Relaxed structures: R-3m NaTmS2(10-11) on Pnnm FeSe2(010)

4 cells of NaTmS2(10-11) on 6 of FeSe2(010), with [2-31-1] along [102]; the film is strained by +3.4% and −4.5% in the plane and −0.5% along its normal. The learned potential PET-MAD placed the film on the substrate, for up to three pairs of terminations. DFT then relaxed up to 6 Å on each side of the interface, with the rest of the substrate held and the rest of the film rigid, and the same atoms of each slab alone.

The interface (48 Fe, 24 Na, 48 S, 96 Se and 24 Tm atoms), relaxed in r2SCAN+rVV10:
240
Lattice="7.1433 4.7704 0 -7.1433 9.5407 0 0 0 56" pbc="T T F"
Se -0.001 3.744 6.53
Se 3.571 3.744 6.53
Se -3.573 8.515 6.53
Se -0.001 8.515 6.53
Se 3.571 8.515 6.53
Se -0.001 13.285 6.53
Fe -1.788 2.478 7.431
Fe 1.784 2.478 7.431
Fe -5.359 7.248 7.431
Fe -1.788 7.248 7.431
Fe 1.784 7.248 7.431
Fe -1.788 12.019 7.431
Se -0.001 1.02 8.007
Se -3.573 5.79 8.007
Se -0.001 5.79 8.007
Se 3.57 5.79 8.007
Se -3.573 10.561 8.007
Se -0.001 10.561 8.007
Se -1.788 3.416 9.439
Se 1.784 3.416 9.439
Se -5.36 8.186 9.439
Se -1.788 8.186 9.439
Se 1.784 8.186 9.439
Se -1.788 12.956 9.439
Fe -0.001 4.764 10.193
Fe 3.57 4.764 10.193
Fe -3.573 9.534 10.193
Fe -0.001 9.534 10.193
Fe 3.57 9.534 10.193
Fe -0.001 14.305 10.193
Se 1.784 1.367 10.94
Se -1.788 6.138 10.94
Se 1.784 6.138 10.94
Se 5.355 6.138 10.94
Se -1.788 10.908 10.94
Se 1.784 10.908 10.94
Se 0 3.752 12.309
Se 3.572 3.752 12.309
Se -3.572 8.523 12.309
Se 0 8.523 12.309
Se 3.572 8.523 12.309
Se 0 13.293 12.309
Fe -1.786 2.385 13.059
Fe 1.786 2.385 13.059
Fe -5.357 7.156 13.059
Fe -1.786 7.156 13.059
Fe 1.786 7.156 13.059
Fe -1.786 11.926 13.059
Se 0 1.018 13.809
Se -3.572 5.788 13.809
Se 0 5.788 13.809
Se 3.572 5.788 13.809
Se -3.572 10.559 13.809
Se 0 10.559 13.809
Se -1.786 3.403 15.181
Se 1.786 3.403 15.181
Se -5.357 8.174 15.181
Se -1.786 8.174 15.181
Se 1.786 8.174 15.181
Se -1.786 12.944 15.181
Fe 0 0 15.932
Fe -3.572 4.77 15.932
Fe 0 4.77 15.932
Fe 3.572 4.77 15.932
Fe -3.572 9.541 15.932
Fe 0 9.541 15.932
Se 1.786 1.367 16.682
Se -1.786 6.137 16.682
Se 1.786 6.137 16.682
Se 5.357 6.137 16.682
Se -1.786 10.908 16.682
Se 1.786 10.908 16.682
Se 0 3.752 18.054
Se 3.572 3.752 18.054
Se -3.572 8.523 18.054
Se 0 8.523 18.054
Se 3.572 8.523 18.054
Se 0 13.293 18.054
Fe -1.786 2.385 18.804
Fe 1.786 2.385 18.804
Fe -5.357 7.156 18.804
Fe -1.786 7.156 18.804
Fe 1.786 7.156 18.804
Fe -1.786 11.926 18.804
Se 0 1.018 19.554
Se -3.572 5.788 19.554
Se 0 5.788 19.554
Se 3.572 5.788 19.554
Se -3.572 10.559 19.554
Se 0 10.559 19.554
Se -1.786 3.403 20.926
Se 1.786 3.403 20.926
Se -5.357 8.174 20.926
Se -1.786 8.174 20.926
Se 1.786 8.174 20.926
Se -1.786 12.944 20.926
Fe 0 0 21.677
Fe -3.572 4.77 21.677
Fe 0 4.77 21.677
Fe 3.572 4.77 21.677
Fe -3.572 9.541 21.677
Fe 0 9.541 21.677
Se 1.786 1.367 22.427
Se -1.786 6.137 22.427
Se 1.786 6.137 22.427
Se 5.357 6.137 22.427
Se -1.786 10.908 22.427
Se 1.786 10.908 22.427
Se -0.003 3.76 23.824
Se 3.564 3.756 23.792
Se -3.566 8.507 23.781
Se 0.002 8.52 23.795
Se 3.572 8.533 23.82
Se 0.002 13.29 23.783
Fe -1.779 7.141 24.546
Fe -1.786 11.928 24.517
Fe 1.789 11.917 24.516
Fe -1.785 2.389 24.597
Fe 1.779 2.388 24.581
Fe 1.785 7.155 24.576
Se -0.002 1.031 25.32
Se -3.569 5.789 25.311
Se 0.001 5.785 25.33
Se 3.563 5.821 25.29
Se -3.568 10.567 25.267
Se 0.007 10.569 25.259
Se -5.346 8.165 26.627
Se -1.821 12.961 26.638
Se 1.788 3.453 26.723
Se -1.751 8.163 26.669
Se 1.794 8.21 26.737
Se -1.792 3.424 26.782
Fe 3.555 4.824 27.289
Fe 7.131 4.775 27.328
Fe -3.546 9.583 27.278
Fe 0.014 9.629 27.345
Fe -3.565 4.828 27.441
Fe 0.004 4.796 27.437
Se -1.816 10.895 28.066
Se -1.772 6.195 28.192
Se 1.762 6.187 28.224
Se -5.332 10.677 28.249
Se 1.722 11.041 28.161
Se 5.34 6.02 28.307
S -0.206 8.961 29.496
S 3.608 8.87 29.737
Na 2.936 4.557 30.072
S 0.334 3.651 30.175
Na -3.556 6.78 30.22
S -3.044 11.95 30.783
Tm -1.844 2.557 31.057
Tm 1.548 7.999 31.089
Tm 1.708 1.535 31.155
Tm -1.907 9.736 31.323
S 6.584 5.181 32.021
S -4.213 8.717 32.003
S 3.046 6.143 32.156
S -0.788 7.351 32.224
Na 0.633 4.899 32.818
Na 0.636 12.237 32.845
Na 4.358 3.751 33.049
Na -2.896 6.024 33.161
S 1.927 9.441 33.391
S -1.625 3.576 33.6
S 1.981 2.416 33.725
S -1.521 10.729 33.742
Tm -0.314 1.41 34.508
Tm 3.256 7.341 34.535
Tm -0.299 8.507 34.544
Tm -3.892 9.765 34.566
S 4.531 5.11 35.421
S 0.959 6.303 35.421
S -2.612 7.495 35.421
S -6.184 8.688 35.421
Na 2.271 3.846 36.213
Na -1.301 5.039 36.213
Na 2.271 11.002 36.213
Na -1.301 12.194 36.213
S 0.01 2.581 37.005
S 3.582 8.544 37.005
S 0.01 9.737 37.005
S -3.562 10.93 37.005
Tm 4.873 6.247 37.868
Tm 1.302 7.439 37.868
Tm -2.27 8.632 37.868
Tm -5.841 9.824 37.868
S 2.591 5.143 38.73
S -0.98 6.335 38.73
S -4.552 7.528 38.73
S -0.98 13.491 38.73
Na 3.903 2.686 39.522
Na 0.331 3.879 39.522
Na -3.24 5.071 39.522
Na 0.331 11.034 39.522
S 1.642 1.421 40.313
S -1.929 2.614 40.313
S 1.642 8.577 40.313
S -1.929 9.77 40.313
Tm 6.506 5.087 41.176
Tm 2.934 6.279 41.176
Tm -0.638 7.472 41.176
Tm -4.209 8.664 41.176
S 4.224 3.983 42.038
S 0.652 5.175 42.038
S -2.919 6.368 42.038
S 0.652 12.331 42.038
Na 1.964 2.719 42.83
Na -1.608 3.911 42.83
Na 1.964 9.874 42.83
Na -1.608 11.067 42.83
S -0.297 1.454 43.622
S 3.275 7.417 43.622
S -0.297 8.61 43.622
S -3.869 9.802 43.622
Tm 4.539 5.153 44.528
Tm 0.969 6.359 44.525
Tm -2.605 7.538 44.528
Tm -6.174 8.744 44.525
S -1.354 5.235 45.331
S -1.354 12.39 45.331
S 2.206 4.069 45.351
S 2.206 11.225 45.351
Na -0.069 2.741 46.304
Na -0.069 9.896 46.304
Na 3.564 8.636 46.353
Na -3.579 11.022 46.353
S 4.848 6.106 47.063
S 1.238 7.358 47.125
S -2.295 8.491 47.063
S -5.906 9.744 47.125
Tm 2.514 4.998 47.811
Tm -1.112 6.114 47.809
Tm -4.629 7.383 47.811
Tm -1.112 13.269 47.809
S 3.798 2.963 48.849
S -3.346 5.349 48.849
S 0.261 4.192 48.878
S 0.261 11.348 48.878
Na 1.459 1.869 49.348
Na 1.459 9.024 49.348

The strained slab of R-3m NaTmS2(10-11) alone (24 Na, 48 S and 24 Tm atoms), relaxed in r2SCAN+rVV10:
96
Lattice="7.1433 4.7704 0 -7.1433 9.5407 0 0 0 33.6" pbc="T T F"
Na 2.723 4.591 7.027
Na -4.421 6.976 7.026
S 0.383 3.464 7.576
S -3.216 4.65 7.581
S 0.382 10.617 7.575
S -3.215 11.805 7.58
Tm 1.692 1.502 8.632
Tm -1.835 2.748 8.627
Tm 1.691 8.657 8.632
Tm -1.836 9.902 8.626
S 6.511 5.186 9.343
S 2.969 6.32 9.273
S -0.633 7.571 9.343
S -4.175 8.705 9.272
Na 0.629 5.025 10.002
Na 0.628 12.181 10
Na 4.279 3.757 10.067
Na -2.865 6.143 10.066
S 2 2.4 11.041
S -1.586 3.616 11.049
S 2 9.556 11.041
S -1.586 10.771 11.048
Tm -0.325 1.351 11.841
Tm 3.244 7.303 11.848
Tm -0.325 8.506 11.841
Tm -3.899 9.688 11.848
S 4.515 5.07 12.703
S 0.943 6.262 12.703
S -2.628 7.455 12.703
S -6.2 8.647 12.703
Na 2.255 3.806 13.494
Na -1.317 4.998 13.494
Na 2.255 10.961 13.494
Na -1.317 12.154 13.494
S -0.006 2.541 14.286
S 3.566 8.504 14.286
S -0.006 9.697 14.286
S -3.577 10.889 14.286
Tm 4.858 6.206 15.149
Tm 1.286 7.399 15.149
Tm -2.286 8.591 15.149
Tm -5.857 9.784 15.149
S 2.576 5.102 16.011
S -0.996 6.295 16.011
S -4.567 7.487 16.011
S -0.996 13.45 16.011
Na 3.887 2.646 16.803
Na 0.316 3.838 16.803
Na -3.256 5.031 16.803
Na 0.316 10.994 16.803
S 1.627 1.381 17.595
S 5.198 7.344 17.595
S 1.627 8.537 17.595
S -1.945 9.729 17.595
Tm 6.49 5.046 18.458
Tm 2.918 6.239 18.458
Tm -0.653 7.432 18.458
Tm -4.225 8.624 18.458
S 4.208 3.942 19.32
S 0.636 5.135 19.32
S -2.935 6.328 19.32
S 0.637 12.291 19.32
Na 1.948 2.679 20.112
Na -1.624 3.871 20.112
Na 1.948 9.834 20.112
Na -1.624 11.027 20.112
S -0.313 1.414 20.904
S 3.259 7.377 20.904
S -0.313 8.569 20.904
S -3.884 9.762 20.904
Tm 4.523 5.112 21.809
Tm 0.954 6.318 21.807
Tm -2.62 7.498 21.809
Tm -6.19 8.704 21.807
S 2.191 4.029 22.633
S -1.37 5.195 22.613
S 2.191 11.185 22.633
S -1.37 12.35 22.613
Na -0.085 2.701 23.586
Na 3.548 8.596 23.634
Na -0.085 9.856 23.586
Na -3.595 10.981 23.634
S 4.833 6.066 24.345
S -2.311 8.451 24.345
S 1.222 7.318 24.406
S -5.921 9.703 24.406
Tm 2.499 4.958 25.092
Tm -1.128 6.074 25.091
Tm -4.645 7.343 25.092
Tm -1.128 13.229 25.091
S 3.782 2.923 26.131
S -3.361 5.309 26.131
S 0.246 4.152 26.159
S 0.245 11.307 26.159
Na 1.443 1.829 26.63
Na 1.443 8.984 26.63
